Relaxed structures: Fd-3m C(111) on P-3m1 ZrSe2(0001)

9 cells of C(111) on 4 of ZrSe2(0001), with [1-10] along [11-20]; the film is strained by +0.6% and +0.6% in the plane and +0.1% along its normal. The learned potential PET-MAD placed the film on the substrate, for up to three pairs of terminations. DFT then relaxed up to 6 Å on each side of the interface, with the rest of the substrate held and the rest of the film rigid, and the same atoms of each slab alone.

The strained slab of Fd-3m C(111) alone (C126H9), relaxed in r2SCAN+rVV10:
135
Lattice="7.5918 0 0 -3.7959 6.5747 0 0 0 28" pbc="T T F"
C 0.991 0.513 7.182
C 3.522 0.513 7.182
C 6.053 0.511 7.182
C -0.275 2.704 7.182
C 2.256 2.703 7.182
C 4.787 2.704 7.182
C -1.539 4.894 7.182
C 0.991 4.896 7.182
C 3.522 4.896 7.183
C 0.99 1.973 7.45
C 6.052 1.973 7.448
C 2.256 4.164 7.447
C -1.54 6.356 7.447
C 0.991 6.357 7.449
C 3.522 1.974 7.452
C -0.274 4.165 7.452
C 4.786 4.165 7.45
C 3.522 6.357 7.452
C 0.987 1.972 9.135
C 3.519 1.972 9.134
C 6.048 1.974 9.133
C -0.277 4.164 9.134
C 2.252 4.165 9.132
C 4.783 4.163 9.135
C -1.543 6.357 9.132
C 0.987 6.355 9.134
C 3.519 6.356 9.134
C -0.279 1.243 9.618
C 2.253 1.242 9.618
C 4.786 1.242 9.617
C -1.543 3.434 9.617
C 0.989 3.433 9.618
C 3.516 3.434 9.617
C -2.806 5.625 9.617
C -0.279 5.626 9.617
C 2.253 5.625 9.619
C -0.28 1.243 11.173
C 2.25 1.243 11.173
C 4.781 1.243 11.173
C -1.546 3.434 11.173
C 0.985 3.434 11.173
C 3.516 3.434 11.173
C -2.811 5.626 11.173
C -0.28 5.626 11.173
C 2.25 5.626 11.173
C 0.985 0.512 11.687
C 3.516 0.512 11.687
C 6.046 0.512 11.687
C -0.28 2.704 11.687
C 2.25 2.704 11.687
C 4.781 2.704 11.687
C -1.546 4.895 11.687
C 0.985 4.895 11.687
C 3.516 4.895 11.687
C 0.985 0.512 13.229
C 3.516 0.512 13.229
C 6.046 0.512 13.229
C -0.28 2.704 13.229
C 2.25 2.704 13.229
C 4.781 2.704 13.229
C -1.546 4.895 13.229
C 0.985 4.895 13.229
C 3.516 4.895 13.229
C 0.985 1.973 13.744
C 3.516 1.973 13.744
C 6.046 1.973 13.744
C -0.28 4.165 13.744
C 2.25 4.165 13.744
C 4.781 4.165 13.744
C -1.546 6.356 13.744
C 0.985 6.356 13.744
C 3.516 6.356 13.744
C 0.985 1.973 15.286
C 3.516 1.973 15.286
C 6.046 1.973 15.286
C -0.28 4.165 15.286
C 2.25 4.165 15.286
C 4.781 4.165 15.286
C -1.546 6.356 15.286
C 0.985 6.356 15.286
C 3.516 6.356 15.286
C -0.28 1.243 15.8
C 2.25 1.243 15.8
C 4.781 1.243 15.8
C -1.546 3.434 15.8
C 0.985 3.434 15.8
C 3.516 3.434 15.8
C -2.811 5.626 15.8
C -0.28 5.626 15.8
C 2.25 5.626 15.8
C -0.28 1.243 17.336
C 2.25 1.243 17.336
C 4.781 1.243 17.336
C -1.546 3.434 17.336
C 0.985 3.434 17.336
C 3.516 3.434 17.336
C -2.811 5.626 17.336
C -0.28 5.626 17.336
C 2.25 5.626 17.336
C 0.985 0.512 17.848
C 3.516 0.512 17.848
C 6.046 0.512 17.848
C -0.28 2.704 17.848
C 2.25 2.704 17.848
C 4.781 2.704 17.848
C -1.545 4.895 17.848
C 0.985 4.895 17.848
C 3.516 4.895 17.848
C 0.986 0.512 19.39
C 3.516 0.512 19.39
C 6.047 0.512 19.39
C -0.28 2.704 19.39
C 2.251 2.704 19.39
C 4.781 2.704 19.39
C -1.545 4.895 19.39
C 0.986 4.895 19.39
C 3.516 4.895 19.39
C 0.985 1.974 19.873
C 3.516 1.974 19.873
C 6.046 1.974 19.873
C -0.28 4.165 19.873
C 2.25 4.165 19.873
C 4.781 4.165 19.873
C -1.546 6.357 19.873
C 0.985 6.357 19.873
C 3.516 6.357 19.873
H 0.987 1.974 20.972
H 3.517 1.974 20.972
H 6.048 1.974 20.972
H -0.279 4.165 20.972
H 2.252 4.165 20.972
H 4.782 4.165 20.972
H -1.544 6.357 20.972
H 0.986 6.357 20.972
H 3.517 6.357 20.972
